Relaxed structures from a DFT study of these cases:
- a 2-atom Mo cluster on bare Si0.5Ge0.5(100), with buckled dimers (p(2×2))
- a single Mo adatom on bare Si0.5Ge0.5(100), with buckled dimers (p(2×2))
- a 3-atom Mo cluster on bare Si0.5Ge0.5(100), with buckled dimers (p(2×2))
- a 4-atom Mo cluster on bare Si0.5Ge0.5(100), with buckled dimers (p(2×2))
- a 5-atom Mo cluster on bare Si0.5Ge0.5(100), with buckled dimers (p(2×2))
- a 6-atom Mo cluster on bare Si0.5Ge0.5(100), with buckled dimers (p(2×2))

They can include metastable forms and reference structures, such as a clean host or a free molecule. Learned potentials proposed many of the starting structures, and made any amorphous part.

A slab (Ge28H16Mo3Si28), relaxed in PBEsol with the first 32 atoms held:
75
Lattice="11.0667 0 0 0 11.0667 0 0 0 28" pbc="T T F"
H 3.598 0.842 2.015
H 9.121 0.841 2.006
H 4.704 1.916 2.021
H 10.257 1.954 2.036
H 0.807 3.582 2.037
H 6.372 3.599 2.017
H 1.93 4.685 2.029
H 7.483 4.721 2.046
H 9.133 6.326 2.044
H 3.584 6.371 2
H 4.724 7.488 2.036
H 10.237 7.505 2.044
H 0.831 9.102 2.049
H 6.342 9.119 2.042
H 1.928 10.234 2.017
H 7.467 10.225 2.018
Ge 2.767 0 2.959
Ge 8.3 0 2.959
Si 0 2.767 2.959
Ge 5.533 2.767 2.959
Ge 2.767 5.533 2.959
Si 8.3 5.533 2.959
Si 0 8.3 2.959
Si 5.533 8.3 2.959
Si 1.383 1.383 4.343
Ge 6.917 1.383 4.343
Si 4.15 4.15 4.343
Ge 9.683 4.15 4.343
Si 1.383 6.917 4.343
Si 6.917 6.917 4.343
Ge 4.15 9.683 4.343
Ge 9.683 9.683 4.343
Si 5.523 0.019 5.685
Si 2.721 2.799 5.675
Si 0.041 5.525 5.711
Ge 5.562 5.502 5.731
Ge 2.737 8.286 5.748
Si 8.263 8.303 5.667
Ge 11.061 0.058 5.776
Ge 8.346 2.726 5.804
Ge 4.142 1.426 7.013
Ge 9.665 6.924 7.008
Si 1.271 4.034 7.121
Si 6.943 4.132 7.093
Si 1.399 9.713 7.07
Ge 6.938 9.746 7.069
Ge 4.099 6.834 7.197
Si 9.746 1.421 7.274
Si 2.79 11.062 8.346
Si 8.337 5.483 8.35
Ge 0.047 8.311 8.427
Ge 5.527 2.809 8.464
Si 5.64 8.394 8.547
Ge 8.335 0.038 8.636
Ge 2.622 5.313 8.624
Si 0.018 2.751 8.724
Si 6.854 6.611 9.758
Si 1.574 1.279 9.927
Si 9.633 9.519 9.931
Si 3.9 9.656 9.854
Ge 6.789 1.398 10.028
Ge 9.61 4.322 10.003
Ge 1.182 6.846 10.044
Mo 4.188 6.994 10.045
Ge 4.107 3.922 10.133
Si 0.651 10.301 10.669
Mo 6.181 8.875 10.946
Si 5.149 0.097 11.3
Ge 7.572 3.469 11.312
Ge 8.529 7.794 11.302
Si 5.763 5.286 11.391
Ge 2.323 8.666 11.469
Si 10.432 6.051 11.586
Ge 3.284 1.941 11.682
Mo 4.69 7.529 12.157

A slab (Ge28H16Mo3Si28), relaxed in rev-vdW-DF2 with the first 32 atoms held:
75
Lattice="11.0667 0 0 0 11.0667 0 0 0 28" pbc="T T F"
H 3.598 0.842 2.015
H 9.121 0.841 2.006
H 4.704 1.916 2.021
H 10.257 1.954 2.036
H 0.807 3.582 2.037
H 6.372 3.599 2.017
H 1.93 4.685 2.029
H 7.483 4.721 2.046
H 9.133 6.326 2.044
H 3.584 6.371 2
H 4.724 7.488 2.036
H 10.237 7.505 2.044
H 0.831 9.102 2.049
H 6.342 9.119 2.042
H 1.928 10.234 2.017
H 7.467 10.225 2.018
Ge 2.767 0 2.959
Ge 8.3 0 2.959
Si 0 2.767 2.959
Ge 5.533 2.767 2.959
Ge 2.767 5.533 2.959
Si 8.3 5.533 2.959
Si 0 8.3 2.959
Si 5.533 8.3 2.959
Si 1.383 1.383 4.343
Ge 6.917 1.383 4.343
Si 4.15 4.15 4.343
Ge 9.683 4.15 4.343
Si 1.383 6.917 4.343
Si 6.917 6.917 4.343
Ge 4.15 9.683 4.343
Ge 9.683 9.683 4.343
Si 5.522 0.021 5.705
Si 2.723 2.798 5.688
Si 0.04 5.537 5.733
Si 8.262 8.302 5.691
Ge -0.001 0.053 5.8
Ge 8.345 2.724 5.833
Ge 5.572 5.494 5.754
Ge 2.742 8.279 5.775
Ge 4.157 1.442 7.053
Si 1.258 4.024 7.134
Si 6.947 4.132 7.149
Ge 9.662 6.932 7.067
Si 1.406 9.708 7.116
Ge 6.921 9.734 7.109
Si 9.743 1.406 7.312
Ge 4.081 6.796 7.252
Si 2.8 0.003 8.383
Si 8.344 5.477 8.425
Ge 0.077 8.305 8.525
Ge 5.541 2.801 8.553
Si 5.621 8.369 8.607
Ge 8.309 0.036 8.695
Ge 2.619 5.272 8.682
Si 0.004 2.754 8.756
Si 6.849 6.613 9.821
Si 3.937 9.673 9.898
Si 1.548 1.272 9.959
Si 9.571 9.502 10.023
Ge 9.565 4.262 10.104
Ge 6.83 1.432 10.151
Ge 4.099 3.912 10.238
Ge 1.187 6.795 10.155
Mo 4.154 6.934 10.205
Si 0.595 10.295 10.68
Mo 6.165 8.835 11.053
Si 5.18 0.086 11.399
Ge 8.527 7.766 11.448
Si 5.832 5.248 11.49
Ge 2.354 8.682 11.549
Ge 7.692 3.357 11.686
Si 10.461 5.964 11.726
Ge 3.232 1.921 11.799
Mo 4.707 7.464 12.309

A slab (Ge28H16Mo4Si28), relaxed in r2SCAN+rVV10 with the first 32 atoms held:
76
Lattice="11.0667 0 0 0 11.0667 0 0 0 28" pbc="T T F"
H 3.598 0.842 2.015
H 9.121 0.841 2.006
H 4.704 1.916 2.021
H 10.257 1.954 2.036
H 0.807 3.582 2.037
H 6.372 3.599 2.017
H 1.93 4.685 2.029
H 7.483 4.721 2.046
H 9.133 6.326 2.044
H 3.584 6.371 2
H 4.724 7.488 2.036
H 10.237 7.505 2.044
H 0.831 9.102 2.049
H 6.342 9.119 2.042
H 1.928 10.234 2.017
H 7.467 10.225 2.018
Ge 2.767 0 2.959
Ge 8.3 0 2.959
Si 0 2.767 2.959
Ge 5.533 2.767 2.959
Ge 2.767 5.533 2.959
Si 8.3 5.533 2.959
Si 0 8.3 2.959
Si 5.533 8.3 2.959
Si 1.383 1.383 4.343
Ge 6.917 1.383 4.343
Si 4.15 4.15 4.343
Ge 9.683 4.15 4.343
Si 1.383 6.917 4.343
Si 6.917 6.917 4.343
Ge 4.15 9.683 4.343
Ge 9.683 9.683 4.343
Si 2.77 2.796 5.67
Si 0.027 5.545 5.698
Ge 5.508 5.55 5.724
Si 8.248 8.314 5.697
Si 5.55 11.047 5.722
Ge 0.003 0.007 5.761
Ge 8.305 2.769 5.788
Ge 2.752 8.274 5.754
Ge 4.142 1.375 7.02
Ge 9.659 6.931 7.003
Si 1.472 4.237 7.057
Si 6.901 4.187 7.061
Si 1.382 9.665 7.088
Si 9.623 1.321 7.178
Ge 6.843 9.627 7.196
Ge 4.197 6.975 7.265
Si 0.332 2.498 8.086
Si 8.113 5.71 8.316
Ge 5.539 2.797 8.408
Ge 11.034 8.315 8.433
Si 2.877 10.927 8.352
Ge 2.767 5.548 8.691
Ge 8.295 10.989 8.697
Si 5.542 8.305 8.816
Si 1.539 1.244 9.611
Ge 9.414 4.333 9.66
Ge 6.858 1.485 10.004
Ge 4.343 4.179 10.025
Si 7.015 6.845 10.024
Ge 1.289 7.03 10.04
Si 9.724 9.539 10.008
Si 3.993 9.694 9.998
Mo 10.064 1.905 10.128
Mo 0.804 3.819 10.166
Si 4.925 0.514 11.121
Si 0.398 10.709 11.11
Ge 3.193 2.333 11.225
Si 10.54 5.934 11.272
Ge 7.784 3.337 11.433
Si 6.015 5.201 11.534
Ge 8.757 7.811 11.581
Ge 2.241 8.858 11.61
Mo 0.787 1.944 12.017
Mo 10.211 3.626 12.156

A slab (Ge28H16Mo4Si28), relaxed in r2SCAN+rVV10 with the first 32 atoms held:
76
Lattice="11.0667 0 0 0 11.0667 0 0 0 28" pbc="T T F"
H 3.598 0.842 2.015
H 9.121 0.841 2.006
H 4.704 1.916 2.021
H 10.257 1.954 2.036
H 0.807 3.582 2.037
H 6.372 3.599 2.017
H 1.93 4.685 2.029
H 7.483 4.721 2.046
H 9.133 6.326 2.044
H 3.584 6.371 2
H 4.724 7.488 2.036
H 10.237 7.505 2.044
H 0.831 9.102 2.049
H 6.342 9.119 2.042
H 1.928 10.234 2.017
H 7.467 10.225 2.018
Ge 2.767 0 2.959
Ge 8.3 0 2.959
Si 0 2.767 2.959
Ge 5.533 2.767 2.959
Ge 2.767 5.533 2.959
Si 8.3 5.533 2.959
Si 0 8.3 2.959
Si 5.533 8.3 2.959
Si 1.383 1.383 4.343
Ge 6.917 1.383 4.343
Si 4.15 4.15 4.343
Ge 9.683 4.15 4.343
Si 1.383 6.917 4.343
Si 6.917 6.917 4.343
Ge 4.15 9.683 4.343
Ge 9.683 9.683 4.343
Si 5.504 0.004 5.703
Si 2.713 2.816 5.686
Si 0.063 5.504 5.717
Ge 5.517 5.553 5.731
Si 8.287 8.251 5.672
Ge 0.041 0.029 5.757
Ge 8.314 2.778 5.784
Ge 2.763 8.268 5.759
Ge 4.066 1.371 7.009
Ge 9.671 6.864 7.014
Si 6.938 4.213 7.073
Ge 6.75 9.502 7.051
Si 1.438 9.71 7.087
Si 9.829 1.512 7.155
Si 1.411 4.17 7.181
Ge 4.104 6.866 7.283
Ge 8.332 11.013 8.143
Ge 5.365 2.947 8.302
Ge 0.102 8.22 8.345
Si 8.284 5.545 8.425
Si 2.773 11.05 8.452
Si 0.099 2.806 8.654
Si 5.486 8.245 8.731
Ge 2.707 5.487 8.825
Ge 6.781 1.512 9.618
Si 9.8 9.584 9.701
Si 1.516 1.334 9.928
Ge 9.703 4.311 9.935
Si 6.957 6.775 9.934
Si 4.051 9.737 9.95
Ge 1.239 7.041 10.137
Ge 4.25 4.035 10.162
Mo 9.302 0.984 10.321
Mo 7.337 10.069 10.338
Si 0.409 10.657 11.141
Si 5.147 0.404 11.171
Ge 7.826 3.251 11.245
Ge 8.767 7.817 11.237
Si 6.081 5.109 11.508
Ge 3.252 2.147 11.611
Si 10.537 6.004 11.573
Ge 2.29 8.905 11.594
Mo 7.478 0.825 12.121
Mo 9.182 10.225 12.131

A slab (Ge28H16Mo4Si28), relaxed in r2SCAN+rVV10 with the first 32 atoms held:
76
Lattice="11.0667 0 0 0 11.0667 0 0 0 28" pbc="T T F"
H 3.598 0.842 2.015
H 9.121 0.841 2.006
H 4.704 1.916 2.021
H 10.257 1.954 2.036
H 0.807 3.582 2.037
H 6.372 3.599 2.017
H 1.93 4.685 2.029
H 7.483 4.721 2.046
H 9.133 6.326 2.044
H 3.584 6.371 2
H 4.724 7.488 2.036
H 10.237 7.505 2.044
H 0.831 9.102 2.049
H 6.342 9.119 2.042
H 1.928 10.234 2.017
H 7.467 10.225 2.018
Ge 2.767 0 2.959
Ge 8.3 0 2.959
Si 0 2.767 2.959
Ge 5.533 2.767 2.959
Ge 2.767 5.533 2.959
Si 8.3 5.533 2.959
Si 0 8.3 2.959
Si 5.533 8.3 2.959
Si 1.383 1.383 4.343
Ge 6.917 1.383 4.343
Si 4.15 4.15 4.343
Ge 9.683 4.15 4.343
Si 1.383 6.917 4.343
Si 6.917 6.917 4.343
Ge 4.15 9.683 4.343
Ge 9.683 9.683 4.343
Si 2.717 2.808 5.684
Si 0.062 5.495 5.714
Ge 5.535 5.544 5.72
Si 8.287 8.26 5.679
Si 5.498 11.056 5.707
Ge 0.045 0.011 5.774
Ge 8.336 2.781 5.784
Ge 2.775 8.26 5.759
Ge 4.057 1.358 7.012
Ge 9.661 6.849 7.002
Si 6.931 4.194 7.072
Ge 6.75 9.495 7.072
Si 1.456 9.687 7.103
Si 9.839 1.501 7.165
Si 1.406 4.155 7.174
Ge 4.15 6.874 7.266
Ge 8.074 0.213 8.03
Ge 5.329 2.965 8.301
Si 8.241 5.58 8.425
Ge 0.057 8.215 8.368
Si 2.753 11.055 8.473
Si 0.113 2.794 8.668
Ge 2.779 5.444 8.77
Si 5.475 8.254 8.771
Ge 6.797 1.588 9.579
Si 9.82 9.526 9.771
Ge 9.638 4.246 9.883
Si 1.494 1.309 9.978
Si 6.92 6.776 9.991
Si 4.072 9.781 9.953
Mo 9.421 0.869 10.146
Ge 1.527 7.131 10.102
Ge 4.234 4.027 10.186
Mo 7.456 10.037 10.162
Si 10.427 6.378 10.651
Si 5.213 0.419 11.136
Ge 7.802 3.297 11.268
Si 0.417 10.635 11.258
Ge 8.637 7.838 11.443
Si 6.014 5.136 11.545
Ge 2.369 8.971 11.623
Ge 3.253 2.148 11.65
Mo 7.572 0.807 12.006
Mo 9.218 10.238 12.18

A slab (Ge28H16Mo4Si28), relaxed in r2SCAN+rVV10 with the first 32 atoms held:
76
Lattice="11.0667 0 0 0 11.0667 0 0 0 28" pbc="T T F"
H 3.598 0.842 2.015
H 9.121 0.841 2.006
H 4.704 1.916 2.021
H 10.257 1.954 2.036
H 0.807 3.582 2.037
H 6.372 3.599 2.017
H 1.93 4.685 2.029
H 7.483 4.721 2.046
H 9.133 6.326 2.044
H 3.584 6.371 2
H 4.724 7.488 2.036
H 10.237 7.505 2.044
H 0.831 9.102 2.049
H 6.342 9.119 2.042
H 1.928 10.234 2.017
H 7.467 10.225 2.018
Ge 2.767 0 2.959
Ge 8.3 0 2.959
Si 0 2.767 2.959
Ge 5.533 2.767 2.959
Ge 2.767 5.533 2.959
Si 8.3 5.533 2.959
Si 0 8.3 2.959
Si 5.533 8.3 2.959
Si 1.383 1.383 4.343
Ge 6.917 1.383 4.343
Si 4.15 4.15 4.343
Ge 9.683 4.15 4.343
Si 1.383 6.917 4.343
Si 6.917 6.917 4.343
Ge 4.15 9.683 4.343
Ge 9.683 9.683 4.343
Si 5.505 0.006 5.695
Si 2.712 2.819 5.687
Si 0.065 5.505 5.718
Ge 5.515 5.553 5.734
Si 8.29 8.252 5.664
Ge 0.038 0.027 5.756
Ge 8.315 2.774 5.784
Ge 2.762 8.268 5.763
Ge 4.073 1.372 7.006
Ge 9.675 6.874 7.013
Ge 6.756 9.506 7.032
Si 6.935 4.207 7.074
Si 1.431 9.709 7.09
Si 9.818 1.497 7.159
Si 1.411 4.169 7.197
Ge 4.105 6.866 7.298
Ge 8.328 10.995 8.167
Ge 5.382 2.928 8.313
Si 8.286 5.548 8.412
Ge 0.079 8.245 8.361
Si 2.775 11.052 8.441
Si 0.096 2.796 8.649
Si 5.495 8.255 8.72
Ge 2.709 5.491 8.85
Ge 6.811 1.478 9.629
Si 9.776 9.616 9.737
Si 1.547 1.349 9.922
Ge 9.716 4.334 9.921
Si 6.954 6.761 9.923
Si 4.032 9.727 9.942
Ge 1.217 7.067 10.147
Ge 4.275 4.013 10.171
Mo 9.33 1.009 10.369
Mo 7.322 10.048 10.404
Si 0.412 10.707 11.142
Si 5.164 0.356 11.174
Ge 7.864 3.252 11.237
Ge 8.733 7.827 11.243
Si 6.122 5.07 11.474
Ge 3.3 2.114 11.6
Si 10.504 6.044 11.56
Ge 2.257 8.939 11.581
Mo 7.513 0.814 12.156
Mo 9.173 10.258 12.17

A slab (Ge28H16Mo4Si28), relaxed in r2SCAN+rVV10 with the first 32 atoms held:
76
Lattice="11.0667 0 0 0 11.0667 0 0 0 28" pbc="T T F"
H 3.598 0.842 2.015
H 9.121 0.841 2.006
H 4.704 1.916 2.021
H 10.257 1.954 2.036
H 0.807 3.582 2.037
H 6.372 3.599 2.017
H 1.93 4.685 2.029
H 7.483 4.721 2.046
H 9.133 6.326 2.044
H 3.584 6.371 2
H 4.724 7.488 2.036
H 10.237 7.505 2.044
H 0.831 9.102 2.049
H 6.342 9.119 2.042
H 1.928 10.234 2.017
H 7.467 10.225 2.018
Ge 2.767 0 2.959
Ge 8.3 0 2.959
Si 0 2.767 2.959
Ge 5.533 2.767 2.959
Ge 2.767 5.533 2.959
Si 8.3 5.533 2.959
Si 0 8.3 2.959
Si 5.533 8.3 2.959
Si 1.383 1.383 4.343
Ge 6.917 1.383 4.343
Si 4.15 4.15 4.343
Ge 9.683 4.15 4.343
Si 1.383 6.917 4.343
Si 6.917 6.917 4.343
Ge 4.15 9.683 4.343
Ge 9.683 9.683 4.343
Si 5.512 0.024 5.706
Si 2.713 2.82 5.687
Si 0.057 5.51 5.706
Ge 5.546 5.485 5.714
Ge 2.715 8.316 5.736
Si 8.3 8.291 5.675
Ge 11.05 0.056 5.771
Ge 8.333 2.738 5.8
Ge 4.106 1.421 7.021
Ge 9.671 6.873 6.998
Si 6.927 4.131 7.095
Ge 4.044 6.82 7.142
Si 1.369 9.72 7.084
Ge 7.01 9.794 7.068
Si 1.329 4.109 7.17
Si 9.755 1.45 7.268
Si 5.821 8.043 8.112
Si 2.682 0.07 8.383
Ge 5.542 2.755 8.438
Si 8.387 5.417 8.362
Ge 0.011 8.286 8.387
Ge 8.381 0.07 8.712
Si 0.012 2.807 8.729
Ge 2.681 5.425 8.721
Si 7.072 6.817 9.627
Si 4.007 9.811 9.715
Si 9.777 9.584 9.92
Si 1.582 1.445 9.965
Ge 4.194 3.997 10.048
Ge 1.158 6.881 10.039
Ge 6.866 1.505 10.074
Ge 9.578 4.247 10.052
Mo 4.513 7.432 10.128
Mo 6.406 9.398 10.122
Si 0.78 10.419 10.612
Si 5.965 5.235 11.136
Ge 8.782 7.82 11.243
Si 5.054 0.376 11.289
Ge 2.301 8.682 11.388
Ge 3.268 2.221 11.642
Si 10.527 5.965 11.58
Ge 7.773 3.365 11.665
Mo 6.332 7.569 12.009
Mo 4.684 9.181 12.154

A slab (Ge28H16Mo4Si28), relaxed in r2SCAN+rVV10 with the first 32 atoms held:
76
Lattice="11.0667 0 0 0 11.0667 0 0 0 28" pbc="T T F"
H 3.598 0.842 2.015
H 9.121 0.841 2.006
H 4.704 1.916 2.021
H 10.257 1.954 2.036
H 0.807 3.582 2.037
H 6.372 3.599 2.017
H 1.93 4.685 2.029
H 7.483 4.721 2.046
H 9.133 6.326 2.044
H 3.584 6.371 2
H 4.724 7.488 2.036
H 10.237 7.505 2.044
H 0.831 9.102 2.049
H 6.342 9.119 2.042
H 1.928 10.234 2.017
H 7.467 10.225 2.018
Ge 2.767 0 2.959
Ge 8.3 0 2.959
Si 0 2.767 2.959
Ge 5.533 2.767 2.959
Ge 2.767 5.533 2.959
Si 8.3 5.533 2.959
Si 0 8.3 2.959
Si 5.533 8.3 2.959
Si 1.383 1.383 4.343
Ge 6.917 1.383 4.343
Si 4.15 4.15 4.343
Ge 9.683 4.15 4.343
Si 1.383 6.917 4.343
Si 6.917 6.917 4.343
Ge 4.15 9.683 4.343
Ge 9.683 9.683 4.343
Si 2.729 2.764 5.664
Si 0.014 5.538 5.707
Ge 5.58 5.527 5.719
Ge 2.722 8.317 5.738
Si 8.233 8.315 5.703
Si 5.548 11.035 5.719
Ge 11.045 0.079 5.771
Ge 8.343 2.738 5.798
Ge 4.12 1.354 6.999
Ge 9.597 6.888 7.013
Si 1.247 4.015 7.05
Si 6.992 4.187 7.089
Si 1.402 9.768 7.063
Ge 4.29 7.071 7.151
Ge 6.919 9.706 7.217
Si 9.669 1.374 7.287
Ge 2.986 5.245 8.051
Ge 5.748 2.585 8.303
Ge 10.923 8.478 8.303
Si 2.798 11.032 8.437
Si 8.295 5.543 8.479
Si 11.048 2.744 8.661
Ge 8.291 0.029 8.808
Si 5.599 8.361 8.776
Ge 4.295 3.938 9.616
Ge 1.203 7.137 9.707
Si 1.472 1.311 9.857
Ge 9.591 4.207 10.024
Si 7.022 6.857 9.966
Si 4.152 9.854 9.99
Si 9.606 9.485 10.069
Ge 6.812 1.479 10.179
Mo 1.668 4.675 10.201
Mo 3.617 6.542 10.179
Si 0.655 10.298 10.614
Si 5.863 5.146 11.156
Ge 3.212 2.26 11.27
Si 10.654 6.029 11.316
Ge 2.423 8.812 11.429
Si 5.026 0.421 11.561
Ge 8.733 7.735 11.602
Ge 7.764 3.35 11.681
Mo 3.511 4.742 12.046
Mo 1.885 6.396 12.189

A slab (Ge28H16Mo4Si28), relaxed in r2SCAN+rVV10 with the first 32 atoms held:
76
Lattice="11.0667 0 0 0 11.0667 0 0 0 28" pbc="T T F"
H 3.598 0.842 2.015
H 9.121 0.841 2.006
H 4.704 1.916 2.021
H 10.257 1.954 2.036
H 0.807 3.582 2.037
H 6.372 3.599 2.017
H 1.93 4.685 2.029
H 7.483 4.721 2.046
H 9.133 6.326 2.044
H 3.584 6.371 2
H 4.724 7.488 2.036
H 10.237 7.505 2.044
H 0.831 9.102 2.049
H 6.342 9.119 2.042
H 1.928 10.234 2.017
H 7.467 10.225 2.018
Ge 2.767 0 2.959
Ge 8.3 0 2.959
Si 0 2.767 2.959
Ge 5.533 2.767 2.959
Ge 2.767 5.533 2.959
Si 8.3 5.533 2.959
Si 0 8.3 2.959
Si 5.533 8.3 2.959
Si 1.383 1.383 4.343
Ge 6.917 1.383 4.343
Si 4.15 4.15 4.343
Ge 9.683 4.15 4.343
Si 1.383 6.917 4.343
Si 6.917 6.917 4.343
Ge 4.15 9.683 4.343
Ge 9.683 9.683 4.343
Si 2.746 2.777 5.661
Si 0.003 5.524 5.686
Ge 5.577 5.502 5.729
Ge 2.743 8.323 5.743
Si 8.246 8.304 5.705
Si 5.562 11.02 5.725
Ge 11.061 0.061 5.765
Ge 8.357 2.727 5.804
Ge 4.117 1.34 6.983
Si 1.26 4.027 7.028
Ge 9.61 6.87 7.013
Si 7.007 4.171 7.101
Si 1.394 9.749 7.083
Ge 4.295 7.037 7.152
Ge 6.934 9.681 7.228
Si 9.71 1.368 7.276
Ge 2.518 5.705 8.1
Ge 5.66 2.637 8.326
Ge 10.895 8.466 8.306
Si 2.76 0.032 8.434
Si 8.273 5.553 8.486
Si -0.001 2.768 8.646
Si 5.595 8.327 8.776
Ge 8.38 11.033 8.775
Ge 1.289 7.142 9.659
Ge 4.317 3.88 9.822
Si 1.47 1.348 9.929
Si 4.096 9.81 9.898
Ge 9.625 4.242 9.98
Si 7.023 6.838 10.028
Ge 7.048 1.587 10.122
Si 9.711 9.495 10.082
Mo 3.889 6.346 10.223
Mo 1.911 4.562 10.295
Si 4.853 0.838 10.666
Si 0.55 10.533 11.056
Si 10.767 6.011 11.214
Si 5.957 5.123 11.344
Ge 2.384 8.821 11.301
Ge 3.094 2.287 11.575
Ge 8.789 7.749 11.632
Ge 7.871 3.409 11.687
Mo 2.067 6.363 12.154
Mo 3.64 4.78 12.308

A slab (Ge28H16Mo4Si28), relaxed in r2SCAN+rVV10 with the first 32 atoms held:
76
Lattice="11.0667 0 0 0 11.0667 0 0 0 28" pbc="T T F"
H 3.598 0.842 2.015
H 9.121 0.841 2.006
H 4.704 1.916 2.021
H 10.257 1.954 2.036
H 0.807 3.582 2.037
H 6.372 3.599 2.017
H 1.93 4.685 2.029
H 7.483 4.721 2.046
H 9.133 6.326 2.044
H 3.584 6.371 2
H 4.724 7.488 2.036
H 10.237 7.505 2.044
H 0.831 9.102 2.049
H 6.342 9.119 2.042
H 1.928 10.234 2.017
H 7.467 10.225 2.018
Ge 2.767 0 2.959
Ge 8.3 0 2.959
Si 0 2.767 2.959
Ge 5.533 2.767 2.959
Ge 2.767 5.533 2.959
Si 8.3 5.533 2.959
Si 0 8.3 2.959
Si 5.533 8.3 2.959
Si 1.383 1.383 4.343
Ge 6.917 1.383 4.343
Si 4.15 4.15 4.343
Ge 9.683 4.15 4.343
Si 1.383 6.917 4.343
Si 6.917 6.917 4.343
Ge 4.15 9.683 4.343
Ge 9.683 9.683 4.343
Si 5.525 0.021 5.704
Si 2.731 2.797 5.689
Si 0.042 5.516 5.715
Ge 5.566 5.496 5.726
Ge 2.724 8.29 5.738
Si 8.287 8.289 5.675
Ge 11.056 0.049 5.758
Ge 8.346 2.732 5.81
Ge 4.105 1.39 7.039
Ge 9.643 6.869 7.021
Si 1.337 4.1 7.135
Si 6.939 4.125 7.112
Ge 4.157 6.907 7.147
Si 1.382 9.722 7.061
Ge 7.024 9.795 7.066
Si 9.753 1.406 7.258
Si 5.622 8.413 8.342
Si 2.696 0.02 8.398
Ge 5.534 2.763 8.45
Si 8.271 5.522 8.435
Ge 11.021 8.352 8.368
Ge 2.759 5.381 8.621
Ge 8.351 0.058 8.689
Si 0.066 2.737 8.662
Si 6.921 6.913 9.749
Si 4.041 9.695 9.682
Ge 1.325 6.972 9.914
Si 9.717 9.585 9.94
Si 1.55 1.34 9.961
Ge 6.861 1.489 10.039
Ge 9.499 4.041 9.976
Ge 4.14 3.924 10.098
Mo 4.348 7.21 10.088
Si 10.325 6.119 10.678
Si 0.459 10.591 11.016
Si 5.169 0.238 11.202
Si 5.962 5.152 11.246
Ge 8.76 7.845 11.345
Ge 2.036 8.789 11.445
Ge 3.242 2.071 11.65
Ge 7.718 3.304 11.612
Mo 6.239 7.613 12.1
Mo 4.402 9.134 12.092
Mo 4.187 6.625 12.436

A slab (Ge28H16Mo4Si28), relaxed in r2SCAN+rVV10 with the first 32 atoms held:
76
Lattice="11.0667 0 0 0 11.0667 0 0 0 28" pbc="T T F"
H 3.598 0.842 2.015
H 9.121 0.841 2.006
H 4.704 1.916 2.021
H 10.257 1.954 2.036
H 0.807 3.582 2.037
H 6.372 3.599 2.017
H 1.93 4.685 2.029
H 7.483 4.721 2.046
H 9.133 6.326 2.044
H 3.584 6.371 2
H 4.724 7.488 2.036
H 10.237 7.505 2.044
H 0.831 9.102 2.049
H 6.342 9.119 2.042
H 1.928 10.234 2.017
H 7.467 10.225 2.018
Ge 2.767 0 2.959
Ge 8.3 0 2.959
Si 0 2.767 2.959
Ge 5.533 2.767 2.959
Ge 2.767 5.533 2.959
Si 8.3 5.533 2.959
Si 0 8.3 2.959
Si 5.533 8.3 2.959
Si 1.383 1.383 4.343
Ge 6.917 1.383 4.343
Si 4.15 4.15 4.343
Ge 9.683 4.15 4.343
Si 1.383 6.917 4.343
Si 6.917 6.917 4.343
Ge 4.15 9.683 4.343
Ge 9.683 9.683 4.343
Si 5.527 0.02 5.702
Si 2.729 2.797 5.686
Si 0.042 5.515 5.713
Ge 5.567 5.494 5.721
Ge 2.72 8.296 5.736
Si 8.289 8.289 5.673
Ge 11.054 0.052 5.755
Ge 8.345 2.732 5.811
Ge 4.112 1.395 7.039
Ge 9.647 6.874 7.024
Si 1.339 4.1 7.137
Si 6.946 4.135 7.113
Ge 4.159 6.909 7.137
Si 1.383 9.732 7.06
Ge 7.03 9.8 7.064
Si 9.752 1.403 7.264
Si 5.63 8.402 8.336
Si 2.708 0.02 8.401
Ge 5.537 2.771 8.443
Si 8.28 5.524 8.447
Ge 11.023 8.364 8.358
Ge 2.755 5.388 8.616
Ge 8.352 0.052 8.697
Si 0.068 2.731 8.668
Si 4.049 9.679 9.677
Si 6.919 6.921 9.751
Ge 1.292 6.959 9.887
Si 9.729 9.58 9.944
Si 1.555 1.325 9.974
Ge 6.849 1.489 10.037
Ge 9.488 4.029 9.988
Ge 4.144 3.926 10.096
Mo 4.336 7.195 10.091
Si 10.305 6.11 10.696
Si 0.482 10.565 11.018
Si 5.162 0.251 11.207
Si 5.952 5.144 11.249
Ge 8.763 7.848 11.349
Ge 2.037 8.732 11.461
Ge 7.709 3.288 11.624
Ge 3.241 2.083 11.652
Mo 6.242 7.61 12.092
Mo 4.413 9.14 12.077
Mo 4.171 6.612 12.409
